Relaxed point defects in Sr3WO6 (Cc)

Each is one defect in a periodic cell, named by the atoms that it adds and removes. Nearby atoms may have rearranged, and its site needn't be the most stable one. Unless it was free, the lattice is the bulk crystal's, which may come from another functional.

One interstitial Ni atom (NiO72Sr36W12), relaxed in r2SCAN with the lattice free:
121
Lattice="-10.1592 -0.0363 0.01 -5.0475 8.7863 0.0421 -3.6139 -0.0935 -19.2985" pbc="T T T"
Sr -13.902 0.979 -19.275
Sr -14.661 7.314 -18.801
O -17.064 8.171 -18.485
Sr -5.981 4.156 -18.207
Sr -10.959 6.934 -18.104
O -5.981 1.571 -18.006
O -8.591 2.326 -18.03
O -8.153 5.806 -18.009
O -10.936 4.253 -17.866
O -13.231 5.537 -17.932
Sr -10.925 1.522 -17.617
O -13.317 2.833 -17.632
O -12.905 8.503 -17.597
O -9.181 8.145 -16.891
W -7.426 1.381 -16.771
O -15.9 6.332 -16.777
W -7.477 7.261 -16.847
W -12.511 4.306 -16.739
O -11.898 -0.055 -15.979
O -6.957 3.108 -16.004
Sr -9.238 4.179 -15.967
O -11.475 5.76 -15.774
O -8.99 1.175 -15.641
Sr -4.078 1.597 -15.641
O -11.616 3.003 -15.567
Sr -13.724 7.253 -15.456
O -6.437 0.514 -15.414
O -13.81 4.576 -15.428
O -8.009 6.3 -15.272
Sr -5.934 4.914 -14.666
Sr -10.201 7.454 -14.469
Sr -11.001 1.107 -14.033
O -3.431 0.308 -13.583
O -4.983 2.438 -13.465
Sr -11.981 4.519 -13.47
O -15.335 7.048 -13.521
O -9.557 3.193 -13.367
Sr -7.365 1.583 -13.321
O -12.642 7.127 -13.146
O -9.792 5.797 -12.762
O -7.293 4.621 -12.689
Ni -14.524 3.797 -12.504
Sr -7.457 7.096 -12.537
O -9.337 0.357 -12.287
O -12.419 2.292 -12.135
W -4.022 1.389 -12.022
W -14.165 7.281 -11.988
O -5.645 0.377 -11.887
W -8.978 4.218 -11.94
O -13.96 5.319 -11.669
O -3.009 0.128 -10.96
O -8.119 2.852 -10.927
O -10.538 4.069 -10.842
Sr -10.811 6.876 -10.778
O -15.711 7.18 -10.797
Sr -10.809 1.142 -10.468
O -8.404 5.571 -10.499
O -4.554 2.292 -10.361
Sr -6.069 4.478 -10.387
O -13.091 7.66 -10.437
Sr -12.774 3.919 -10.026
Sr -7.003 1.025 -9.632
Sr -7.823 7.364 -9.1
O -10.198 8.213 -8.797
Sr -9.386 4.163 -8.559
O -11.816 2.426 -8.361
Sr -14.218 7.026 -8.361
O -9.255 1.541 -8.332
O -11.465 5.831 -8.286
O -4.07 4.337 -8.188
O -6.326 5.705 -8.152
O -6.476 2.985 -7.988
Sr -4.028 1.592 -7.945
O -16.249 8.562 -7.916
W -10.713 1.415 -7.095
O -9.04 6.275 -7.128
W -10.733 7.262 -7.135
O -12.396 8.224 -7.139
W -5.611 4.402 -7.035
O -10.17 3.124 -6.319
O -9.853 8.678 -6.261
Sr -12.509 4.213 -6.234
O -4.568 5.814 -6.066
O -2.105 1.312 -5.979
Sr -7.467 1.736 -5.967
O -4.746 3.054 -5.918
Sr -6.942 7.338 -5.817
O -9.723 0.542 -5.739
O -6.902 4.61 -5.68
O -11.281 6.332 -5.548
Sr -9.165 4.868 -4.934
Sr -13.505 7.499 -4.758
Sr -4.152 1.226 -4.379
O -6.7 0.415 -3.999
O -8.46 7.025 -3.863
Sr -5.275 4.623 -3.757
O -2.652 3.252 -3.72
Sr -10.667 1.568 -3.621
O -8.218 2.616 -3.617
O -5.786 7.243 -3.543
O -13.146 5.777 -3.086
O -10.567 4.675 -3.037
Sr -10.752 7.151 -2.933
O -2.522 0.417 -2.689
O -5.639 2.476 -2.528
W -7.308 1.451 -2.423
W -7.288 7.321 -2.354
O -8.858 0.332 -2.3
W -12.257 4.243 -2.277
O -6.957 5.446 -1.974
O -6.224 0.205 -1.363
O -11.302 2.878 -1.321
O -8.836 7.191 -1.178
O -3.58 3.98 -1.131
Sr -14.129 6.892 -1.105
Sr -9.2 4.511 -0.96
O -11.712 5.618 -0.881
Sr -3.883 1.236 -0.835
O -7.839 2.382 -0.825
O -6.232 7.846 -0.824
Sr -5.861 3.947 -0.408

One interstitial F atom (FO72Sr36W12, net moment 1 μB), relaxed in r2SCAN with the lattice free:
121
Lattice="-10.1509 -0.065 -0.0605 -5.0185 8.7576 0.0403 -3.7483 -0.1777 -19.3916" pbc="T T T"
Sr -13.877 0.933 -19.363
Sr -14.69 7.277 -19.025
O -17.105 8.103 -18.558
Sr -6.283 4.155 -18.161
Sr -10.836 6.722 -18.179
O -10.935 4.089 -17.958
O -13.205 5.509 -17.992
O -8.24 5.814 -18.013
O -5.91 1.614 -17.916
O -8.438 2.555 -17.803
O -13.291 2.764 -17.763
O -12.774 8.471 -17.666
Sr -10.866 1.408 -17.573
O -15.916 6.259 -16.904
O -9.21 8.095 -16.886
W -7.412 1.336 -16.762
W -12.499 4.216 -16.844
W -7.495 7.229 -16.838
O -11.938 -0.103 -16.031
Sr -9.238 4.111 -15.926
O -11.468 5.657 -15.878
O -6.902 3.006 -15.773
O -9.035 1.024 -15.715
Sr -4.191 1.647 -15.657
O -11.64 2.925 -15.627
Sr -13.737 7.167 -15.607
O -13.813 4.44 -15.51
O -6.46 0.481 -15.366
O -7.992 6.247 -15.27
Sr -5.86 4.829 -14.57
Sr -10.246 7.367 -14.56
Sr -11.009 1.022 -14.089
O -3.535 0.299 -13.638
O -15.372 7.038 -13.646
Sr -12.215 4.414 -13.526
Sr -7.391 1.605 -13.383
O -9.596 3.092 -13.434
O -4.928 2.567 -13.298
O -12.675 6.995 -13.243
O -9.839 5.709 -12.871
O -7.333 4.522 -12.738
Sr -7.521 7.04 -12.624
O -9.337 0.295 -12.316
O -12.555 2.282 -12.227
W -4.112 1.37 -12.101
W -14.199 7.143 -12.096
W -9.059 4.157 -12.025
O -5.723 0.334 -11.948
O -14.078 5.222 -11.874
O -3.086 0.089 -11.019
O -8.204 2.827 -10.955
O -10.626 4.011 -10.949
Sr -10.85 6.799 -10.881
O -15.773 7.073 -10.925
Sr -10.921 1.046 -10.596
Sr -6.04 4.437 -10.591
O -8.489 5.52 -10.607
O -4.638 2.319 -10.493
O -13.134 7.483 -10.511
Sr -12.876 3.889 -10.194
Sr -7.124 0.945 -9.78
Sr -7.9 7.26 -9.19
O -10.271 8.128 -8.86
Sr -9.425 4.038 -8.711
O -9.348 1.37 -8.456
O -11.908 2.346 -8.53
O -11.499 5.726 -8.352
Sr -14.307 6.99 -8.429
O -4.144 4.318 -8.268
O -6.397 5.634 -8.229
Sr -4.124 1.524 -8.056
O -6.541 2.904 -8.073
O -16.413 8.462 -8.047
W -10.856 1.321 -7.242
O -9.103 6.093 -7.234
W -10.761 7.135 -7.223
O -12.407 8.12 -7.187
W -5.698 4.332 -7.119
O -10.221 3.004 -6.497
Sr -12.591 4.135 -6.413
O -9.729 8.461 -6.324
Sr -7.692 1.652 -6.214
O -4.655 5.75 -6.102
O -2.221 1.359 -6.028
O -4.765 3.008 -6.042
O -9.901 0.387 -5.898
Sr -7.111 7.248 -5.87
O -6.965 4.496 -5.737
O -11.331 6.223 -5.613
Sr -9.274 4.694 -5.055
Sr -13.595 7.412 -4.83
Sr -4.312 1.244 -4.492
O -6.784 0.438 -4.259
O -8.502 2.467 -3.895
Sr -10.911 1.47 -3.792
Sr -5.279 4.623 -3.807
O -8.439 6.655 -3.845
O -2.77 3.262 -3.721
O -5.858 7.144 -3.572
Sr -10.797 7.031 -3.167
O -10.609 4.567 -3.053
O -13.183 5.718 -3.095
O -2.725 0.283 -2.914
W -7.491 1.458 -2.731
O -5.849 2.361 -2.718
O -9.063 0.188 -2.617
W -7.339 7.219 -2.386
W -12.306 4.165 -2.306
O -6.84 5.471 -1.725
O -12.145 8.521 -1.736
O -11.446 2.652 -1.468
O -8.96 7.152 -1.285
O -8.055 2.337 -1.146
O -3.648 3.915 -1.105
Sr -14.144 6.836 -1.105
Sr -9.25 4.557 -0.931
O -11.717 5.459 -0.858
O -6.373 8.044 -0.871
Sr -3.333 1.179 -0.71
Sr -5.894 3.546 -0.458
F -5.673 1.079 -0.165

One interstitial P atom (O72PSr36W12, net moment 1 μB), relaxed in r2SCAN with the lattice free:
121
Lattice="10.1457 -0.0659 0.018 -5.0149 -8.8603 0.0189 -3.6624 0.0835 -19.3076" pbc="T T T"
Sr 0.515 -1.262 -18.894
O -3.512 -6.866 -18.324
Sr -0.432 -4.861 -18.35
O -1.934 -0.148 -18.292
O 2.06 -3.224 -18.207
O -0.954 -7.486 -18.103
Sr 4.087 -1.376 -18.068
P -2.589 -2.715 -18.035
O 1.791 -5.817 -17.553
O -5.839 -4.59 -17.607
O -3.123 -4.065 -17.454
Sr -5.82 -7.05 -17.397
O -1.054 -2.618 -17.391
O 2.054 -0.306 -17.286
W -2.429 -7.355 -16.83
W 2.664 -4.245 -16.795
W -2.564 -0.888 -16.528
O 5.883 -0.283 -16.549
O -1.447 -5.842 -16.153
O 3.603 -2.811 -15.856
O -3.913 -6.868 -15.72
O -0.951 -0.328 -15.665
O 1.196 -3.914 -15.607
Sr 0.75 -6.828 -15.506
Sr -4.487 -4.341 -15.396
O -1.651 -8.3 -15.29
O 3.268 -5.591 -15.34
Sr 1.377 -1.207 -15.161
O -3.059 -2.113 -15.074
Sr -1.111 -3.714 -15.024
Sr 4.796 -1.098 -14.296
Sr -6.087 -7.358 -14.007
O 1.675 -8.281 -13.664
Sr -2.322 -6.93 -13.337
Sr 2.312 -4.285 -13.341
O 0.313 -5.951 -13.107
O -2.402 -4.285 -13.062
O 0.012 -2.488 -13.137
O -4.649 -5.687 -13.047
O 2.617 -1.754 -13.003
O -4.277 -8.683 -12.817
O 5.323 -3.043 -12.769
Sr -2.336 -1.563 -12.716
O -0.603 -8.32 -12.061
W 1.084 -7.406 -11.975
O 2.783 -6.435 -11.956
W -3.947 -4.398 -11.912
W 1.092 -1.458 -11.892
Sr -0.71 -4.32 -11.094
O 6.849 -0.018 -11.116
O -2.892 -5.851 -10.963
O 1.536 -3.173 -11.007
Sr 4.328 -1.787 -10.777
O -0.485 -1.194 -10.815
Sr -5.188 -7.362 -10.686
O -3.063 -3.089 -10.744
O 4.92 -4.716 -10.524
O 2.083 -0.601 -10.521
O 0.55 -6.464 -10.397
Sr 2.658 -4.985 -9.78
Sr -1.693 -7.587 -9.661
Sr 7.66 -1.292 -9.186
O 5.065 -0.448 -8.804
O 3.371 -7.176 -8.726
Sr -3.618 -4.631 -8.615
O -1 -3.292 -8.562
Sr 1.14 -1.717 -8.505
O -4.099 -7.247 -8.395
O 3.609 -2.696 -8.442
O -1.326 -5.873 -7.975
O 1.245 -4.775 -7.894
Sr 1.068 -7.265 -7.786
O -0.831 -0.417 -7.523
O 6.165 -2.523 -7.348
W 4.484 -1.505 -7.252
W 4.54 -7.449 -7.208
W -0.454 -4.351 -7.146
O 2.903 -0.425 -7.112
O 4.836 -5.564 -6.801
O 0.496 -2.994 -6.167
O 5.551 -0.257 -6.178
O 2.975 -7.347 -6.044
Sr -2.312 -6.98 -5.982
O -1.94 -4.062 -5.997
Sr 2.606 -4.602 -5.815
O -4.558 -7.895 -5.686
O 0.086 -5.735 -5.75
O 3.951 -2.448 -5.651
Sr 7.9 -1.263 -5.646
Sr 5.934 -4.021 -5.251
Sr 1.538 -1.133 -4.964
Sr 0.759 -7.516 -4.363
O -1.667 -8.362 -4.04
Sr -0.685 -4.257 -3.782
Sr 4.43 -7.123 -3.679
O -2.857 -5.935 -3.571
O 6.804 -2.456 -3.585
O 2.192 -5.737 -3.543
O -0.708 -1.636 -3.523
O 4.48 -4.464 -3.422
O 2.049 -3.048 -3.254
Sr 4.469 -1.673 -3.18
O 2.517 -8.729 -3.113
O -3.966 -8.178 -2.427
W -2.225 -7.365 -2.409
O -0.482 -6.528 -2.331
W 2.881 -4.502 -2.323
W 7.955 -1.553 -2.278
O -1.744 -3.246 -1.619
Sr 6.124 -4.362 -1.464
Sr 1.162 -1.537 -1.474
O 3.42 -0.083 -1.533
O 3.928 -5.958 -1.33
O 3.747 -3.186 -1.194
O 6.394 -1.334 -1.158
Sr 1.584 -7.488 -1.037
O 1.597 -4.858 -1.032
O 8.986 -0.768 -0.891
O -2.734 -6.427 -0.806
Sr -0.689 -4.977 -0.213
Sr 5.173 -7.647 -0.005

One interstitial Zn atom (O72Sr36W12Zn, net moment 2 μB), relaxed in r2SCAN with the lattice free:
121
Lattice="10.2126 -0.0535 0.0167 -5.0595 -8.7686 0.0473 -3.6843 0.1401 -19.2571" pbc="T T T"
Sr 0.663 -1.138 -18.858
O -1.843 -0.261 -18.409
O -3.609 -6.938 -18.309
Sr 0.117 -4.613 -18.291
O 2.305 -3.26 -18.151
O -3.623 -2.377 -18.118
Sr 4.32 -1.504 -18.11
O -0.899 -7.085 -17.885
Zn -2.463 -3.823 -17.864
O 2.091 -5.851 -17.462
O -5.624 -4.6 -17.395
Sr -5.868 -7.073 -17.292
O -0.998 -2.59 -17.229
O 2.314 -0.307 -17.13
W -2.45 -7.234 -16.8
W -2.5 -1.186 -16.78
W 2.897 -4.222 -16.67
O 6.143 -0.25 -16.624
O -2.244 -5.205 -16.545
O 1.26 -4.002 -15.655
O 3.681 -2.776 -15.732
O -1.157 -0.284 -15.726
O -3.938 -7.037 -15.579
Sr 0.907 -6.767 -15.474
O -1.378 -7.667 -15.247
O 3.399 -5.52 -15.2
Sr -4.38 -4.408 -15.19
O -3.008 -2.262 -15.189
Sr 1.187 -1.162 -15.146
Sr -1.021 -3.796 -14.914
Sr 4.861 -1.013 -14.365
Sr -6.157 -7.324 -13.903
O 1.671 -8.182 -13.618
Sr 2.383 -4.193 -13.284
Sr -2.405 -6.966 -13.141
O 0.367 -5.828 -13.077
O 0.018 -2.451 -13.146
O 2.601 -1.61 -13.067
O -2.426 -4.305 -13.029
O -4.694 -5.648 -12.939
O -4.387 -8.572 -12.766
O 5.419 -2.96 -12.77
Sr -2.369 -1.557 -12.76
O -0.578 -8.209 -11.987
W 1.103 -7.27 -11.915
O 2.803 -6.313 -11.891
W 1.103 -1.427 -11.862
W -3.958 -4.335 -11.84
O 6.955 0.024 -11.129
Sr -0.699 -4.232 -11.041
O 1.6 -3.129 -11.046
O -2.923 -5.769 -10.866
Sr 4.387 -1.707 -10.776
O -0.467 -1.203 -10.793
O -3.045 -3.023 -10.727
Sr -5.257 -7.261 -10.612
O 4.954 -4.578 -10.477
O 2.091 -0.532 -10.525
O 0.554 -6.342 -10.346
Sr 2.711 -4.849 -9.653
Sr -1.695 -7.494 -9.539
Sr 7.714 -1.193 -9.165
O 5.153 -0.391 -8.815
O 3.347 -7.1 -8.68
Sr -3.624 -4.551 -8.571
O -0.998 -3.18 -8.512
O 3.606 -2.575 -8.48
Sr 1.148 -1.566 -8.405
O -4.169 -7.147 -8.326
O -1.317 -5.762 -7.916
O 1.247 -4.629 -7.81
Sr 1.064 -7.119 -7.706
O -0.874 -0.363 -7.437
O 6.183 -2.461 -7.346
W 4.502 -1.434 -7.259
O 2.967 -0.294 -7.173
W 4.52 -7.279 -7.136
W -0.465 -4.227 -7.087
O 4.741 -5.378 -6.893
O 5.574 -0.196 -6.173
O 0.441 -2.878 -6.073
O -1.994 -3.983 -5.967
O 2.974 -7.155 -5.944
Sr -2.339 -6.866 -5.933
O 0.085 -5.608 -5.678
O 3.951 -2.376 -5.692
Sr 7.865 -1.253 -5.651
O -4.619 -7.663 -5.621
Sr 2.562 -4.487 -5.624
Sr 5.906 -3.99 -5.258
Sr 1.364 -1.036 -4.722
Sr 0.674 -7.416 -4.282
O -1.726 -8.273 -4.033
Sr -0.675 -4.137 -3.756
Sr 4.397 -7.054 -3.566
O -0.864 -1.571 -3.584
O -2.992 -5.883 -3.525
O 4.344 -4.4 -3.513
O 6.742 -2.452 -3.524
O 2.007 -5.685 -3.193
Sr 4.36 -1.693 -3.207
O 2.42 -8.593 -3.095
O 1.964 -2.917 -3.133
O -3.982 -8.259 -2.421
W -2.29 -7.351 -2.392
O -0.584 -6.405 -2.315
W 7.919 -1.475 -2.287
W 2.885 -4.425 -2.165
Sr 6.185 -4.341 -1.686
O -1.741 -3.16 -1.587
O 3.521 -0.048 -1.531
O 3.979 -5.923 -1.241
O 3.903 -3.168 -1.108
Sr 1.018 -1.778 -1.141
O 6.423 -1.281 -1.108
Sr 1.688 -7.272 -0.97
O 8.964 -0.626 -0.949
O -2.847 -6.382 -0.812
O 1.568 -4.536 -0.536
Sr -0.867 -5.023 -0.294
Sr 5.282 -7.616 0.006

One interstitial Be atom (BeO72Sr36W12, net moment 1.9 μB), relaxed in r2SCAN with the lattice free:
121
Lattice="-10.1488 -0.0446 0.0097 -5.0354 8.7908 0.0498 -3.6105 -0.1137 -19.3074" pbc="T T T"
Sr -14.685 7.263 -18.779
O -17.066 8.112 -18.477
Sr -6.009 4.075 -18.247
O -5.977 1.431 -18.014
O -8.575 2.331 -18.049
O -8.152 5.767 -17.976
Sr -10.954 6.995 -18.023
O -10.943 4.28 -17.883
O -13.225 5.568 -17.867
Sr -10.923 1.485 -17.657
O -13.327 2.852 -17.674
O -12.989 8.491 -17.577
W -7.462 1.342 -16.765
O -15.897 6.109 -16.81
W -7.411 7.177 -16.822
O -9.064 8.168 -16.794
W -12.495 4.301 -16.731
O -6.868 3.056 -16.067
Sr -9.219 4.139 -15.957
O -16.566 8.494 -15.962
Sr -4.291 1.696 -15.775
O -11.485 5.745 -15.737
O -8.975 1.233 -15.621
O -11.557 2.98 -15.64
Sr -13.878 7.235 -15.474
O -6.466 0.457 -15.417
O -13.784 4.451 -15.358
O -7.986 6.265 -15.227
Sr -5.935 4.763 -14.591
Sr -10.175 7.435 -14.473
Sr -11.025 1.17 -14.116
O -3.338 0.45 -13.835
O -15.329 6.806 -13.484
O -5.138 2.506 -13.399
O -9.507 3.19 -13.398
Sr -12.077 4.585 -13.45
Sr -7.452 1.307 -13.184
O -12.675 7.254 -13.161
O -9.863 5.744 -12.752
O -7.273 4.652 -12.617
Sr -7.497 7.116 -12.56
O -9.558 0.279 -12.38
W -3.963 1.551 -12.355
O -12.423 2.371 -12.249
W -14.214 7.208 -11.98
W -8.975 4.188 -11.928
O -5.417 0.22 -11.794
O -13.717 5.385 -11.559
O -3.013 0.186 -10.951
O -8.098 2.756 -10.994
O -10.508 3.932 -10.799
Sr -10.986 6.751 -10.769
O -15.746 7.04 -10.819
Sr -5.995 4.401 -10.466
O -8.453 5.536 -10.496
O -13.196 7.867 -10.459
Be -4.518 0.437 -10.386
Sr -10.711 1.146 -10.444
O -4.559 2.155 -10.392
Sr -12.796 3.748 -10.062
Sr -7.131 1.068 -9.447
Sr -7.708 7.327 -9.132
O -10.032 8.431 -9.064
Sr -9.332 4.191 -8.524
Sr -14.182 6.936 -8.378
O -9.242 1.647 -8.293
O -11.814 2.421 -8.312
O -6.274 5.68 -8.252
O -11.405 5.949 -8.347
O -14.147 4.258 -8.133
O -6.467 2.959 -7.992
O -16.142 8.582 -7.925
Sr -4.013 1.671 -7.821
O -12.326 8.269 -7.258
O -9.023 6.356 -7.163
W -10.69 1.433 -7.068
W -10.734 7.239 -7.069
W -5.581 4.406 -7.036
O -10.204 3.162 -6.255
O -9.891 8.717 -6.321
Sr -12.547 4.17 -6.121
O -4.534 5.892 -6.059
O -2.093 1.266 -5.947
Sr -7.379 1.757 -5.932
O -4.74 3.02 -5.822
Sr -6.833 7.317 -5.828
O -9.67 0.573 -5.721
O -6.883 4.638 -5.688
O -11.263 6.359 -5.553
Sr -9.091 4.856 -4.87
Sr -13.535 7.525 -4.7
Sr -4.113 1.161 -4.354
O -6.673 0.382 -3.97
O -8.455 7.104 -3.873
Sr -5.255 4.58 -3.769
O -2.635 3.21 -3.695
Sr -10.645 1.597 -3.628
O -8.177 2.602 -3.617
O -5.758 7.216 -3.507
O -13.084 5.768 -3.119
O -10.543 4.645 -3.03
Sr -10.734 7.134 -2.874
O -2.462 0.409 -2.617
O -5.622 2.438 -2.487
W -7.296 1.434 -2.407
O -8.862 0.323 -2.3
W -12.245 4.232 -2.271
W -7.275 7.299 -2.337
O -7.046 5.398 -2.054
O -6.249 0.177 -1.327
O -11.325 2.883 -1.27
O -3.622 4.057 -1.167
O -8.829 7.202 -1.155
Sr -14.09 6.859 -1.1
Sr -9.22 4.51 -0.889
O -11.682 5.605 -0.875
Sr -3.922 1.205 -0.821
O -7.845 2.372 -0.817
O -6.204 7.728 -0.783
Sr -5.887 3.986 -0.413
Sr -10.29 1.028 -0.009

One interstitial B atom (BO72Sr36W12, net moment 3 μB), relaxed in r2SCAN with the lattice free:
121
Lattice="-10.1409 -0.021 -0.071 -5.0521 8.9054 -0.0483 -3.7614 0.0204 -19.24" pbc="T T T"
Sr -13.971 1.293 -19.268
Sr -9.9 4.204 -19.198
Sr -14.412 6.78 -18.576
O -17.431 8.383 -18.583
Sr -6.22 3.891 -18.356
O -12.274 5.33 -18.443
O -8.46 2.563 -18.237
Sr -10.617 1.095 -17.999
O -6.084 1.298 -17.947
O -8.88 6.172 -17.897
Sr -11.043 7.505 -17.917
O -13.43 8.728 -17.675
O -13.911 3.305 -17.644
O -16.468 6.061 -17.387
O -11.103 3.329 -17.055
W -7.645 7.392 -16.895
W -7.608 1.471 -16.795
W -12.615 4.445 -16.77
O -9.164 8.511 -16.622
O -13.935 5.748 -16.307
O -16.462 8.496 -16.111
O -6.852 3.134 -15.956
O -11.376 5.669 -15.764
O -9.142 1.628 -15.673
Sr -4.597 1.829 -15.654
Sr -9.225 4.351 -15.749
O -6.769 0.394 -15.334
O -8 6.532 -15.209
Sr -14.008 7.956 -15.236
O -12.978 3.451 -15.142
Sr -5.85 5.071 -14.993
Sr -10.312 7.675 -14.477
Sr -11.356 1.62 -14.444
O -3.464 0.583 -13.689
Sr -7.692 1.93 -13.456
O -9.924 3.405 -13.426
Sr -12.159 4.859 -13.384
O -5.236 2.698 -13.201
O -15.229 6.44 -13.249
O -7.485 4.608 -13.071
O -12.633 7.361 -13.116
O -9.678 0.2 -12.901
Sr -7.464 7.328 -12.759
O -9.912 6.082 -12.747
W -4.004 1.789 -12.204
O -12.455 2.536 -12.165
W -9.047 4.488 -12.031
W -14.187 7.491 -12.014
O -5.358 0.277 -11.527
O -13.585 5.79 -11.164
O -8.208 2.857 -11.084
Sr -5.832 4.667 -11.078
O -3.12 0.219 -10.885
O -15.735 7.595 -10.883
Sr -10.411 1.473 -10.797
Sr -11.201 6.84 -10.808
O -10.484 4.277 -10.736
O -8.141 5.72 -10.694
O -13.244 8.42 -10.633
B -4.428 0.053 -10.512
O -4.596 2.592 -10.433
Sr -12.724 3.892 -9.896
Sr -6.937 1.364 -9.655
O -9.877 8.536 -9.326
Sr -7.467 7.469 -9.18
Sr -8.905 4.184 -8.751
O -11.864 1.882 -8.726
O -5.912 5.68 -8.543
Sr -14.093 7.339 -8.505
O -9.231 1.522 -8.397
O -11.622 6.259 -8.39
O -6.592 3.178 -8
Sr -4.038 1.658 -7.827
O -3.847 4.076 -7.83
O -16.108 8.508 -7.591
O -9.109 6.366 -7.417
O -12.058 8.637 -7.349
W -10.74 1.477 -7.228
W -5.544 4.567 -7.109
W -10.736 7.311 -7.105
O -10.347 3.344 -6.81
O -9.589 8.66 -6.383
O -14.64 5.875 -6.176
O -2.157 1.632 -5.982
Sr -7.452 1.864 -6
Sr -12.59 4.267 -5.888
O -6.955 5 -5.918
O -5.141 3.075 -5.825
O -9.69 0.914 -5.693
Sr -7.29 7.577 -5.677
O -11.275 6.497 -5.592
Sr -9.226 4.76 -5.166
Sr -13.791 7.768 -4.741
Sr -4.396 1.352 -4.399
O -6.771 0.431 -3.986
Sr -5.584 4.601 -3.725
O -8.536 6.516 -3.671
Sr -10.905 1.615 -3.648
O -8.067 2.87 -3.556
O -3.209 3.368 -3.634
O -5.879 7.339 -3.598
O -10.887 4.265 -3.525
O -13.05 6.013 -3.202
O -2.785 0.182 -3.069
Sr -10.827 7.23 -2.966
O -8.987 0.471 -2.407
W -7.328 1.461 -2.38
O -5.66 2.407 -2.409
W -12.489 4.336 -2.387
W -7.362 7.379 -2.337
O -6.788 5.64 -1.788
Sr -9.073 4.492 -1.637
O -11.816 2.765 -1.45
O -6.423 0.16 -1.284
O -3.827 4.493 -1.165
O -11.388 5.435 -1.179
Sr -14.322 7.005 -1.209
O -8.909 7.404 -1.224
O -6.381 8.225 -0.955
Sr -3.929 1.12 -0.912
O -7.95 2.414 -0.814
